Relaxed point defects in MnAg5Ta4Cs10Te20 (Fddd)

Each is one defect in a periodic cell, named by the atoms that it adds and removes. Nearby atoms may have rearranged, and its site needn't be the most stable one. Unless it was free, the lattice is the bulk crystal's, which may come from another functional.

One Ag vacancy (Ag9Cs20Mn2Ta8Te40, net moment 3 μB), relaxed in r2SCAN+rVV10:
79
Lattice="0 14.9951 0 0 -7.4976 -13.207 -16.0801 14.9951 13.207" pbc="T T T"
Cs -0.844 -1.854 -11.675
Te -0.634 3.388 -11.481
Te -0.987 7.834 -11.448
Ag -2.378 1.874 -9.905
Ta -2.457 9.372 -9.905
Te -0.987 -4.085 -8.362
Te -4.122 3.428 -8.37
Te -3.92 7.85 -8.35
Te -0.634 0.36 -8.329
Cs -4.084 -1.832 -8.088
Cs -0.844 5.603 -8.135
Cs -5.625 1.82 -5.116
Cs -8.855 9.382 -5.083
Cs -2.423 9.427 -5.079
Te -8.722 4.104 -4.873
Te -2.591 -0.431 -4.799
Te -2.283 4.079 -4.828
Te -5.781 7.161 -4.834
Te -5.447 11.664 -4.784
Te -8.994 14.661 -4.834
Ag -10.448 5.623 -3.302
Ta -7.255 5.623 -3.302
Ag -4.033 5.623 -3.302
Ta -0.811 5.623 -3.302
Ta -10.468 13.121 -3.302
Ag -7.271 13.121 -3.302
Mn -4.019 13.121 -3.302
Ag -0.764 13.121 -3.302
Te -5.781 4.085 -1.769
Te -2.283 7.167 -1.776
Te -8.994 11.58 -1.77
Te -2.591 11.678 -1.805
Te -5.447 14.578 -1.82
Te -12.186 19.084 -1.757
Te -8.722 7.142 -1.73
Te -11.936 14.623 -1.728
Cs -2.423 1.819 -1.525
Cs -12.068 9.397 -1.516
Cs -5.625 9.427 -1.487
Cs -8.855 16.86 -1.52
Cs -7.232 5.67 1.535
Cs -10.422 12.964 1.536
Cs -4.084 13.078 1.484
Cs -13.586 20.712 1.504
Te -3.92 3.396 1.747
Te -7.389 15.346 1.731
Te -4.122 7.818 1.766
Te -7.189 10.751 1.796
Te -13.569 10.852 1.785
Te -13.786 15.307 1.782
Te -10.309 18.426 1.775
Te -10.446 8.308 1.919
Ag -15.349 9.372 3.302
Mn -12.221 9.372 3.302
Ta -5.596 9.372 3.302
Ta -15.252 16.869 3.302
Ag -12.05 16.869 3.302
Ta -8.846 16.869 3.302
Ag -5.661 16.869 3.302
Te -10.446 10.435 4.684
Te -7.189 7.993 4.807
Te -10.309 15.313 4.828
Te -13.786 18.432 4.822
Te -13.569 22.887 4.818
Te -7.389 18.393 4.873
Cs -13.586 13.027 5.099
Cs -7.232 13.074 5.068
Cs -10.422 20.775 5.068
Cs -15.265 16.877 8.125
Cs -12.068 24.342 8.119
Te -11.936 19.116 8.331
Te -15.421 22.132 8.333
Te -12.186 14.655 8.36
Te -15.12 26.591 8.353
Ta -13.65 13.121 9.905
Ag -13.683 20.618 9.905
Te -15.12 14.645 11.457
Te -15.421 19.105 11.477
Cs -15.265 24.359 11.685
